Relaxed surfaces of Cu3Sn (Cmcm)

Miller indices refer to the conventional cell with roughly a = 5.5 Å, b = 47.8 Å, c = 4.3 Å. A slab's termination, or an adsorbate's site, needn't be the most stable one. Unless it was free, the lattice is the bulk crystal's, which may come from another functional.

A (010) slab with S added as an adsorbate (Cu60SSn20), relaxed in r2SCAN with the first 40 atoms held:
81
Lattice="4.2739 5.4817 0 -4.2739 5.4817 0 0 0 36.7389" pbc="T T F"
Sn -1.068 5.482 5.828
Sn 3.205 5.482 5.828
Cu -1.068 2.741 6.273
Cu -1.068 8.222 6.273
Cu 1.068 1.376 6.796
Cu 1.068 4.105 6.796
Cu 1.068 6.858 6.796
Cu 1.068 9.587 6.796
Cu -1.068 4.176 8.299
Cu 3.205 4.176 8.299
Cu -1.068 6.787 8.299
Cu 3.205 6.787 8.299
Cu -3.205 5.482 8.967
Cu 1.068 5.482 8.967
Sn 1.068 2.741 9.154
Sn 1.068 8.222 9.154
Sn -1.068 5.482 10.721
Sn 3.205 5.482 10.721
Cu -1.068 2.741 10.877
Cu -1.068 8.222 10.877
Cu 1.068 1.399 11.563
Cu 1.068 4.083 11.563
Cu 1.068 6.881 11.563
Cu 1.068 9.564 11.563
Cu -1.068 4.126 13.076
Cu 3.205 4.126 13.076
Cu -1.068 6.837 13.076
Cu 3.205 6.837 13.076
Cu -3.205 5.482 13.735
Cu 1.068 5.482 13.735
Sn 1.068 2.741 13.947
Sn 1.068 8.222 13.947
Sn -1.068 5.482 15.481
Sn 3.205 5.482 15.481
Cu -1.068 2.741 15.643
Cu -1.068 8.222 15.643
Cu 1.068 1.451 16.39
Cu 1.068 4.031 16.39
Cu 1.068 6.932 16.39
Cu 1.068 9.513 16.39
Cu -1.068 1.448 17.854
Cu -1.068 4.033 17.854
Cu -1.068 6.932 17.851
Cu -1.068 9.513 17.851
Cu 1.067 2.741 18.593
Cu 1.07 8.222 18.593
Sn -3.205 5.482 18.759
Sn 1.068 5.482 18.759
Sn -1.068 2.741 20.291
Sn -1.068 8.222 20.286
Cu -1.068 5.479 20.497
Cu 3.205 5.485 20.497
Cu -3.204 4.136 21.164
Cu 1.067 4.136 21.164
Cu -3.207 6.827 21.164
Cu 1.07 6.827 21.164
Cu -1.068 1.397 22.68
Cu -1.068 4.085 22.68
Cu -1.068 6.874 22.669
Cu -1.068 9.571 22.669
Cu 1.069 2.741 23.341
Cu 1.068 8.222 23.341
Sn -3.205 5.482 23.541
Sn 1.068 5.482 23.541
Sn -1.068 2.741 25.069
Sn -1.068 8.222 25.067
Cu -1.068 5.478 25.291
Cu 3.205 5.485 25.291
Cu -3.228 4.163 25.966
Cu 1.091 4.163 25.966
Cu -3.183 6.8 25.966
Cu 1.046 6.8 25.966
Cu -1.068 4.223 27.399
Cu 3.205 6.74 27.399
Cu -1.068 6.911 27.493
Cu -1.068 9.534 27.493
Cu 1.029 2.741 28.076
Cu 1.108 8.222 28.076
Sn -3.205 5.482 28.47
Sn 1.068 5.482 28.47
S -1.068 2.741 29.127
